Relaxed point defects in Ag2ZnAlF7 (Imma)

Each is one defect in a periodic cell, named by the atoms that it adds and removes. Nearby atoms may have rearranged, and its site needn't be the most stable one. Unless it was free, the lattice is the bulk crystal's, which may come from another functional.

Sr in place of one Ag atom (Ag15Al8F56SrZn8, charge -1), relaxed in r2SCAN:
88
Lattice="7.2043 0 -7.6101 7.2043 0 7.6101 7.2043 -10.1194 0" pbc="T T T"
F 10.927 -4.837 -6.075
Ag 12.164 -7.306 -5.965
Zn 9.045 -2.6 -5.688
F 14.469 -9.317 -5.299
F 10.806 -2.464 -4.762
F 13.032 -4.014 -4.376
Ag 10.866 -8.959 -4.321
F 8.51 -3.968 -4.347
F 5.938 -1.157 -4.286
F 8.526 -1.172 -4.233
Ag 10.737 -6.008 -4.026
Al 14.35 -5.061 -3.713
Al 7.237 -0.036 -3.684
F 13.156 -9.065 -3.078
F 15.709 -8.994 -3.106
F 13.114 -6.175 -3.061
F 15.649 -6.17 -3.079
F 8.406 -6.11 -3.024
Ag 12.247 -2.701 -2.401
Ag 5.254 -2.434 -2.289
F 10.832 -7.684 -2.217
F 7.06 -4.142 -2.228
F 14.331 -4.101 -2.173
Ag 9.077 -2.662 -2.162
F 7.251 -0.924 -2.099
F 10.633 -0.708 -1.933
Zn 8.916 -7.583 -1.793
Zn 12.755 -7.636 -1.74
Zn 16.249 -7.627 -1.687
F 10.66 -4.413 -1.588
F 3.622 -0.872 -1.417
F 7.088 -7.727 -0.886
F 14.515 -7.632 -0.77
F 9.351 -9.114 -0.533
F 19.311 -9.123 -0.516
F 12.193 -6.16 -0.462
F 4.897 -5.975 -0.549
F 12.155 -9.011 -0.386
F 16.76 -6.035 -0.428
F 16.8 -9.134 -0.292
F 9.442 -6.312 -0.339
F 12.287 -1.503 -0.294
Al 3.585 -4.711 -0.198
Al 10.859 -0.315 -0.21
Al 10.781 -5.153 0.043
Ag 7.19 -4.958 0.048
F 4.906 -3.448 -0.032
Al 10.772 -10.054 0.095
Ag 14.367 -4.898 0.061
F 16.6 -3.544 0.116
Ag 7.218 -0.161 0.108
Sr 14.358 -0.057 0.056
F 9.559 -1.529 0.162
F 12 -3.94 0.602
F 9.462 -4.129 0.723
F 2.236 -0.973 0.783
F 4.805 -0.931 0.915
F 7.176 -2.578 1.101
F 14.35 -2.331 1.163
F 11.28 -0.379 1.518
F 10.649 -8.967 1.572
F 10.926 -6.073 1.615
Ag 16.534 -7.462 1.722
Ag 12.768 -7.591 1.763
Zn 5.318 -2.639 1.845
Zn 9.014 -2.534 1.884
Zn 12.453 -2.419 1.862
F 14.346 -9.26 2.232
F 14.513 -5.95 2.229
F 7.173 -5.959 2.303
Ag 8.995 -7.479 2.366
F 10.759 -2.688 2.838
F 13.12 -3.963 3.141
F 8.582 -1.032 3.157
F 8.42 -3.93 3.305
F 6.01 -1.233 3.32
Ag 10.914 -10.083 3.543
Ag 10.742 -5.18 3.652
Al 14.372 -5.057 3.811
Al 7.238 -0.006 3.81
F 13.078 -6.217 4.323
F 15.656 -8.953 4.422
F 13.102 -9.078 4.46
F 10.771 -7.583 4.998
Ag 9.179 -2.434 5.26
F 7.344 -0.88 5.411
Zn 12.575 -7.553 5.74
F 10.707 -4.241 5.7

Sr in place of one Ag atom (Ag15Al8F56SrZn8, charge +1), loosely relaxed in HSE06:
88
Lattice="7.2043 0 -7.6101 7.2043 0 7.6101 7.2043 -10.1194 0" pbc="T T T"
F 9.516 -3.908 -7.093
F 10.767 -5.909 -6.003
Zn 9.03 -2.555 -5.693
F 14.417 -9.239 -5.402
Ag 12.504 -7.53 -5.419
F 10.825 -2.527 -4.81
F 5.909 -1.098 -4.371
F 8.501 -1.107 -4.358
F 8.494 -3.936 -4.349
Ag 10.775 -5.067 -3.804
Ag 3.604 -0.006 -3.801
Al 7.205 -0.011 -3.784
F 13.124 -8.99 -3.261
F 15.697 -8.997 -3.25
F 8.495 -6.189 -3.268
F 13.117 -6.171 -3.239
F 15.706 -6.169 -3.244
F 10.825 -7.599 -2.803
F 7.207 -4.213 -2.195
F 14.413 -4.158 -2.23
Ag 12.503 -2.595 -2.205
F 7.197 -0.882 -2.196
Zn 9.029 -7.57 -1.92
Zn 12.614 -7.589 -1.878
Zn 16.205 -7.586 -1.878
Ag 8.989 -2.531 -1.869
Ag 5.43 -2.537 -1.827
F 10.773 -4.208 -1.61
F 3.557 -0.897 -1.585
F 10.847 -0.886 -1.592
F 7.206 -7.755 -1.025
F 14.409 -7.608 -0.989
F 9.451 -9.045 -0.562
F 12.064 -9.007 -0.561
F 16.755 -8.996 -0.551
F 19.37 -9.046 -0.561
F 9.518 -6.209 -0.529
F 12.113 -6.162 -0.548
F 16.705 -6.16 -0.549
Ag 14.412 -10.116 0.001
Ag 7.207 -5.093 0.017
Al 10.807 -5.06 -0.003
Ag 14.409 -5.023 -0.023
Al 3.586 -0.002 0
Al 10.823 0.001 -0.001
F 4.906 -3.959 0.545
F 9.501 -3.96 0.542
F 12.097 -3.913 0.524
F 9.549 -1.12 0.547
F 2.246 -1.069 0.575
F 4.86 -1.123 0.551
F 12.162 -1.077 0.562
F 7.202 -2.514 0.982
F 14.409 -2.364 1.025
F 10.778 -9.227 1.588
F 18.05 -9.233 1.59
F 10.841 -5.912 1.605
Ag 12.631 -7.582 1.838
Ag 16.189 -7.587 1.846
Zn 12.583 -2.554 1.919
Zn 5.409 -2.536 1.875
Zn 8.999 -2.534 1.867
F 14.409 -9.233 2.2
Ag 9.109 -7.53 2.194
F 7.201 -5.969 2.221
F 14.409 -5.908 2.189
F 10.786 -2.526 2.796
F 5.908 -3.956 3.237
F 8.495 -3.955 3.228
F 5.918 -1.128 3.248
F 8.489 -1.13 3.246
F 13.119 -3.937 3.263
Ag 10.809 -10.116 3.802
Al 14.408 -10.114 3.783
Al 7.204 -5.063 3.801
Ag 10.841 -5.06 3.802
Al 14.409 -5.062 3.803
F 13.121 -6.189 4.345
F 13.113 -9.026 4.372
F 15.706 -9.03 4.372
F 10.791 -7.596 4.811
Ag 9.115 -2.598 5.396
F 7.203 -0.898 5.396
Zn 12.586 -7.568 5.693
F 10.847 -4.213 5.999
F 12.097 -6.212 7.09
Al 10.806 -5.061 7.609
Sr 7.208 -0.001 7.606

Sr in place of one Ag atom (Ag15Al8F56SrZn8, atomic moments summing to 0.6 μB), loosely relaxed in HSE06:
88
Lattice="7.2043 0 -7.6101 7.2043 0 7.6101 7.2043 -10.1194 0" pbc="T T T"
Al 10.818 -5.223 -7.466
F 9.548 -3.997 -7.039
F 10.736 -5.994 -5.834
Zn 9.052 -2.559 -5.719
F 14.459 -9.198 -5.398
Ag 12.477 -7.614 -5.342
F 10.82 -2.528 -4.822
F 5.956 -1.073 -4.539
F 8.503 -1.111 -4.367
F 8.504 -3.917 -4.327
Ag 10.796 -5.035 -3.76
Al 7.203 -0.011 -3.803
Ag 10.806 -0.034 -3.741
F 13.092 -9.021 -3.262
F 15.67 -9.02 -3.199
F 8.477 -6.164 -3.21
F 13.145 -6.156 -3.184
F 10.83 -7.607 -2.771
F 14.51 -4.118 -2.261
F 7.092 -0.938 -2.256
F 7.088 -4.188 -2.24
Ag 12.583 -2.589 -2.171
Ag 5.041 -2.537 -2.223
Zn 9.045 -7.593 -1.92
Zn 12.596 -7.62 -1.857
Zn 16.219 -7.564 -1.872
Ag 8.881 -2.547 -1.857
F 10.759 -4.155 -1.658
F 10.819 -0.954 -1.623
F 3.596 -0.456 -1.478
F 7.2 -7.752 -1.079
F 14.409 -7.625 -1.033
F 19.369 -9.099 -0.63
F 16.77 -9.028 -0.581
F 9.512 -6.162 -0.568
F 12.099 -6.118 -0.595
F 9.42 -8.846 -0.321
F 12.088 -8.776 -0.269
F 4.918 -6.441 -0.252
F 16.676 -6.343 -0.322
Ag 14.438 -5.069 -0.068
Al 10.801 -5.018 -0.054
Ag 7.161 -0.007 -0.061
Sr 7.23 -10.087 -0.03
Ag 7.165 -5.089 -0.018
Al 10.828 -0.042 -0.045
Al 10.798 -9.954 0.16
F 9.467 -3.919 0.429
F 12.137 -3.885 0.39
F 12.207 -1.114 0.441
F 9.508 -1.131 0.464
F 2.266 -0.984 0.628
F 4.9 -4.082 0.657
F 4.843 -1.005 0.667
F 7.134 -2.508 0.902
F 14.483 -2.37 0.923
F 18.081 -9.36 1.583
F 10.839 -5.777 1.594
F 10.743 -9.149 1.779
Zn 12.659 -2.564 1.787
Zn 8.925 -2.531 1.776
Ag 16.205 -7.728 1.898
Zn 5.385 -2.536 1.857
Ag 12.605 -7.473 1.964
F 14.341 -9.24 2.178
Ag 9.119 -7.421 2.212
F 7.145 -5.992 2.227
F 14.494 -5.934 2.186
F 10.801 -2.528 2.484
F 8.456 -3.985 3.085
F 13.172 -3.963 3.101
F 8.44 -1.109 3.125
F 5.904 -3.942 3.259
F 5.905 -1.148 3.285
Al 14.397 -10.109 3.769
Al 7.206 -5.057 3.793
Al 14.417 -5.063 3.786
Ag 10.818 -4.702 3.794
Ag 10.792 -0.387 3.812
F 15.722 -9.015 4.317
F 13.095 -6.182 4.3
F 13.123 -9.007 4.374
F 8.522 -6.15 4.36
F 10.788 -7.584 4.838
Ag 9.399 -2.607 5.342
F 7.275 -0.871 5.379
Zn 12.565 -7.527 5.703
F 10.911 -4.651 6.102

Sr in place of one Ag atom (Ag15Al8F56SrZn8, charge -1), relaxed in HSE06:
88
Lattice="7.2043 0 -7.6101 7.2043 0 7.6101 7.2043 -10.1194 0" pbc="T T T"
F 10.976 -4.902 -6.079
Ag 12.136 -7.373 -5.918
Zn 9.041 -2.588 -5.666
F 14.418 -9.299 -5.315
F 10.814 -2.481 -4.776
F 13.072 -4.004 -4.379
Ag 10.824 -9.036 -4.272
F 8.513 -3.981 -4.341
F 5.939 -1.148 -4.265
F 8.51 -1.145 -4.268
Ag 10.721 -6.023 -4.024
Al 14.374 -5.084 -3.744
Al 7.231 -0.018 -3.695
F 13.162 -9.052 -3.073
F 15.712 -8.989 -3.149
F 13.128 -6.17 -3.067
F 15.667 -6.197 -3.146
F 8.381 -6.122 -3.021
Ag 12.327 -2.734 -2.374
F 10.817 -7.664 -2.205
F 7.054 -4.145 -2.234
F 14.392 -4.137 -2.19
Ag 5.267 -2.385 -2.225
Ag 9.033 -2.683 -2.096
F 7.269 -0.897 -2.107
F 10.603 -0.778 -1.924
Zn 8.902 -7.581 -1.773
Zn 12.738 -7.62 -1.738
Zn 16.25 -7.62 -1.719
F 10.682 -4.402 -1.581
F 3.589 -0.831 -1.444
F 7.081 -7.73 -0.865
F 14.515 -7.634 -0.799
F 19.322 -9.147 -0.572
F 4.902 -5.989 -0.569
F 9.343 -9.085 -0.489
F 16.773 -6.047 -0.451
F 12.142 -9.006 -0.389
F 12.18 -6.154 -0.44
F 16.829 -9.13 -0.329
F 9.429 -6.276 -0.346
F 12.297 -1.513 -0.323
Al 3.599 -4.738 -0.186
Al 10.873 -0.322 -0.229
Ag 7.182 -4.945 0.043
F 4.923 -3.476 -0.004
Al 10.767 -10.054 0.09
Al 10.777 -5.133 0.052
Ag 14.377 -4.895 0.065
Ag 7.227 -0.132 0.103
Sr 14.349 -0.066 0.055
F 16.615 -3.582 0.18
F 9.565 -1.488 0.22
F 11.999 -3.937 0.626
F 9.462 -4.091 0.695
F 2.231 -0.985 0.753
F 4.799 -0.95 0.867
F 7.186 -2.538 1.094
F 14.345 -2.325 1.16
F 11.368 -0.365 1.478
F 10.667 -9.006 1.59
F 10.879 -6.047 1.625
Ag 16.534 -7.492 1.744
Ag 12.742 -7.587 1.799
Zn 5.329 -2.633 1.846
Zn 9.015 -2.526 1.905
Zn 12.459 -2.411 1.879
F 14.385 -9.245 2.233
Ag 8.944 -7.502 2.217
F 14.5 -5.953 2.231
F 7.139 -5.969 2.273
F 10.763 -2.647 2.849
F 13.127 -3.959 3.14
F 8.576 -1.031 3.195
F 8.44 -3.963 3.267
F 6.002 -1.198 3.295
Ag 10.902 -10.097 3.582
Ag 10.789 -5.143 3.681
Al 14.435 -10.114 3.808
Al 14.37 -5.058 3.806
F 13.072 -6.209 4.317
F 13.103 -9.047 4.421
F 15.641 -8.964 4.458
F 10.777 -7.592 4.977
Ag 9.12 -2.441 5.328
F 7.297 -0.871 5.413
Zn 12.571 -7.554 5.739
F 10.708 -4.201 5.734

One interstitial H atom (Ag16Al8F56HZn8, charge +1), loosely relaxed in r2SCAN:
89
Lattice="7.2043 0 -7.6101 7.2043 0 7.6101 7.2043 -10.1194 0" pbc="T T T"
Al 10.771 -5.177 -7.472
F 9.465 -4.073 -6.906
F 10.818 -5.916 -5.803
Zn 9.032 -2.573 -5.633
Ag 12.483 -7.529 -5.426
F 10.842 -2.464 -4.822
F 5.981 -0.904 -4.652
F 8.481 -0.913 -4.563
F 8.505 -3.778 -4.098
Al 14.42 -4.965 -3.673
Ag 10.822 -4.813 -3.698
Al 7.2 -0.062 -3.715
Al 7.214 -4.965 -3.617
F 13.163 -8.928 -3.473
F 15.603 -8.907 -3.43
F 13.089 -6.089 -3.187
F 15.702 -6.075 -3.076
F 8.521 -6.031 -2.976
F 10.832 -7.571 -2.864
F 7.149 -0.938 -2.229
F 14.334 -4.166 -2.02
F 7.139 -4.097 -2.002
Zn 9.106 -7.584 -1.856
Zn 12.604 -7.597 -1.943
Zn 16.196 -7.6 -1.852
Ag 12.566 -2.569 -1.946
Ag 5.25 -2.67 -1.801
F 10.788 -1.031 -1.755
F 3.514 -1.022 -1.748
Ag 8.969 -2.649 -1.568
F 10.762 -4.333 -1.415
F 14.38 -7.701 -1.065
F 7.189 -7.607 -0.966
F 12.077 -9.17 -0.827
F 16.697 -9.197 -0.762
F 19.334 -9.18 -0.785
F 9.454 -9.175 -0.713
F 12.087 -6.343 -0.432
F 9.528 -6.358 -0.305
F 16.697 -6.382 -0.302
Ag 14.433 -0.549 -0.114
Al 3.594 -0.102 -0.143
Al 10.825 -0.113 -0.148
Ag 7.207 -0.073 0.034
H 7.204 -8.085 0.139
Ag 14.401 -5.29 0.118
Ag 7.207 -5.051 0.144
Al 10.828 -5.187 0.165
F 9.55 -1.264 0.444
F 12.105 -1.278 0.394
F 4.916 -1.244 0.351
F 2.354 -1.264 0.486
F 4.871 -4.023 0.628
F 12.161 -4.092 0.674
F 9.555 -4.087 0.802
F 7.243 -2.597 1.036
F 7.217 -8.539 1.127
F 14.436 -2.634 1.099
F 10.858 -9.314 1.416
F 18.052 -9.332 1.415
Ag 12.691 -7.585 1.84
F 10.927 -6.017 1.79
Zn 12.603 -2.568 1.903
Zn 5.425 -2.515 1.872
Zn 9.014 -2.521 1.975
F 14.497 -9.048 2.088
Ag 16.372 -7.567 2.205
Ag 9.188 -7.549 2.253
F 7.28 -5.798 2.345
F 14.497 -5.83 2.424
F 10.841 -2.444 2.811
F 5.915 -0.903 2.967
F 8.527 -0.921 3.079
F 5.95 -3.794 3.38
F 13.143 -3.81 3.418
F 8.51 -3.776 3.499
Ag 17.981 -10.06 3.709
Ag 10.843 -10.043 3.71
Al 14.402 -9.982 3.67
Ag 10.819 -4.88 3.863
F 13.104 -8.836 4.193
F 15.666 -8.852 4.304
F 13.098 -6.061 4.545
F 10.726 -7.58 4.78
F 7.129 -0.807 5.188
Zn 12.501 -7.59 5.687
Ag 8.887 -2.582 5.918
F 10.685 -4.377 6.14
F 12.054 -6.339 7.226

One interstitial H atom (Ag16Al8F56HZn8, charge -1), loosely relaxed in r2SCAN:
89
Lattice="7.2043 0 -7.6101 7.2043 0 7.6101 7.2043 -10.1194 0" pbc="T T T"
Al 10.81 -5.061 -7.604
F 10.678 -5.98 -6.033
Ag 12.638 -7.399 -5.764
Zn 8.974 -2.529 -5.71
F 14.415 -9.099 -5.622
F 10.69 -2.534 -4.698
F 8.48 -4.078 -4.502
F 5.929 -0.978 -4.508
F 8.48 -0.986 -4.498
F 13.045 -3.895 -4.153
Al 14.41 -9.928 -4.006
Ag 10.836 -10.069 -3.769
Ag 17.989 -10.069 -3.772
Ag 10.782 -5.111 -3.774
Al 14.409 -5.002 -3.748
F 13.073 -8.767 -3.571
F 15.751 -8.774 -3.568
F 8.543 -6.416 -3.57
F 15.694 -6.154 -3.257
F 13.126 -6.152 -3.25
F 10.806 -7.591 -2.75
F 7.206 -4.695 -2.358
F 7.199 -0.377 -2.357
F 14.413 -4.156 -2.127
Zn 12.625 -7.641 -1.931
Zn 16.187 -7.639 -1.937
Zn 8.986 -7.546 -1.929
Ag 12.55 -2.53 -1.82
Ag 5.626 -2.529 -1.671
Ag 8.784 -2.528 -1.681
F 10.645 -4.128 -1.564
F 3.77 -0.934 -1.562
F 10.642 -0.931 -1.565
F 7.206 -7.61 -1.081
F 14.408 -7.569 -1.086
H 7.214 -2.536 -0.817
F 9.563 -9.038 -0.667
F 19.258 -9.035 -0.667
F 12.055 -6.144 -0.669
F 16.766 -6.143 -0.675
F 12.154 -9.023 -0.505
F 16.666 -9.02 -0.506
F 4.948 -6.159 -0.51
F 9.465 -6.16 -0.506
Al 18.007 -10.118 0.007
Al 10.805 -5.061 0.008
Ag 14.41 -5.073 -0.046
Ag 7.207 -4.506 -0.029
Ag 7.207 -0.549 -0.028
Al 3.608 -0.001 0.01
F 12.107 -3.909 0.479
F 16.713 -3.909 0.479
F 2.303 -1.15 0.481
F 12.107 -1.148 0.474
F 4.835 -3.986 0.769
F 9.576 -3.985 0.772
F 4.836 -1.078 0.771
F 9.575 -1.077 0.771
F 14.41 -2.531 0.99
F 7.2 -2.527 1.542
F 10.68 -9.201 1.581
F 18.14 -9.202 1.581
F 10.937 -5.979 1.581
Ag 12.64 -7.781 1.843
Ag 16.182 -7.784 1.846
Ag 8.982 -7.399 1.848
Zn 12.639 -2.525 1.894
F 14.411 -6.082 1.983
Zn 5.288 -2.534 2.089
Zn 9.109 -2.531 2.09
F 14.408 -9.487 2.185
F 7.204 -5.695 2.179
F 10.92 -2.53 2.905
F 13.136 -4.076 3.104
F 8.568 -3.897 3.454
F 5.84 -1.169 3.457
F 8.57 -1.168 3.459
Al 14.41 -5.255 3.6
Ag 10.836 -5.11 3.84
Al 7.206 -0.064 3.868
F 13.074 -6.417 4.037
F 13.126 -9.036 4.365
F 15.694 -9.035 4.365
F 10.809 -7.591 4.863
F 7.207 -0.915 5.488
Zn 12.632 -7.545 5.679
Ag 9.068 -2.529 5.786
F 10.973 -4.126 6.046
Ag 14.41 -10.099 7.559

One interstitial H atom (Ag16Al8F56HZn8, atomic moments summing to 0.8 μB), loosely relaxed in r2SCAN:
89
Lattice="7.2043 0 -7.6101 7.2043 0 7.6101 7.2043 -10.1194 0" pbc="T T T"
F 10.717 -5.951 -6.057
Zn 8.967 -2.53 -5.776
Ag 12.58 -7.431 -5.599
F 14.42 -9.031 -5.511
F 10.692 -2.534 -4.748
F 8.48 -4.062 -4.565
F 5.93 -0.989 -4.587
F 8.485 -0.995 -4.569
F 13.062 -3.896 -4.145
Al 14.411 -10.011 -3.972
Ag 10.831 -10.093 -3.787
Ag 17.989 -10.09 -3.786
Ag 10.785 -5.084 -3.789
Al 14.41 -5.036 -3.766
F 13.091 -8.917 -3.4
F 15.728 -8.92 -3.382
F 8.525 -6.268 -3.398
F 13.123 -6.222 -3.346
F 10.804 -7.596 -2.795
F 7.193 -4.356 -2.386
F 7.194 -0.726 -2.389
F 14.41 -4.276 -2.111
Zn 8.994 -7.564 -1.914
Zn 12.612 -7.625 -1.918
Zn 16.206 -7.613 -1.909
Ag 12.631 -2.529 -1.764
F 10.586 -4.097 -1.591
Ag 5.602 -2.528 -1.558
Ag 8.802 -2.528 -1.577
F 3.821 -0.958 -1.59
F 10.584 -0.957 -1.591
F 7.201 -7.663 -1.088
F 14.407 -7.506 -1.092
F 9.615 -9.051 -0.714
F 19.203 -9.051 -0.724
F 11.997 -6.125 -0.731
F 16.819 -6.122 -0.719
H 7.209 -2.556 -0.708
F 12.215 -9.058 -0.518
F 16.605 -9.054 -0.513
F 5.007 -6.124 -0.521
F 9.4 -6.123 -0.521
Ag 7.207 -10.024 0.021
Al 10.766 -5.05 -0.027
Ag 14.407 -5.143 0.021
Al 3.644 -5.048 -0.02
Ag 7.208 -4.593 -0.027
Ag 7.211 -0.471 -0.024
Al 3.644 -0.012 -0.023
Al 10.768 -0.01 -0.025
F 12.076 -3.905 0.427
F 16.742 -3.904 0.436
F 2.333 -1.158 0.432
F 12.079 -1.158 0.422
F 4.89 -3.942 0.714
F 9.524 -3.942 0.713
F 4.891 -1.122 0.706
F 9.525 -1.117 0.711
F 14.408 -2.537 0.894
F 10.904 -5.952 1.547
F 7.208 -2.528 1.468
F 10.721 -9.237 1.555
F 18.109 -9.235 1.553
Zn 12.641 -2.531 1.829
Ag 12.582 -7.756 2.011
Ag 16.248 -7.758 2.017
Ag 9.048 -7.429 2.018
F 14.408 -9.511 2.142
F 14.419 -6.144 2.092
F 7.207 -5.669 2.132
Zn 5.304 -2.528 2.116
Zn 9.115 -2.527 2.114
F 10.925 -2.527 2.867
F 13.129 -4.072 3.031
F 8.558 -3.897 3.464
F 5.854 -1.164 3.468
F 8.555 -1.164 3.467
Al 14.409 -5.174 3.634
Ag 10.832 -5.089 3.823
Al 7.204 -0.03 3.853
F 13.092 -6.276 4.199
F 13.122 -8.965 4.274
F 15.693 -8.964 4.273
F 8.49 -6.223 4.266
F 10.806 -7.584 4.813
F 7.207 -0.795 5.506
Zn 12.613 -7.557 5.693
Ag 8.985 -2.531 5.842
F 11.025 -4.099 6.023
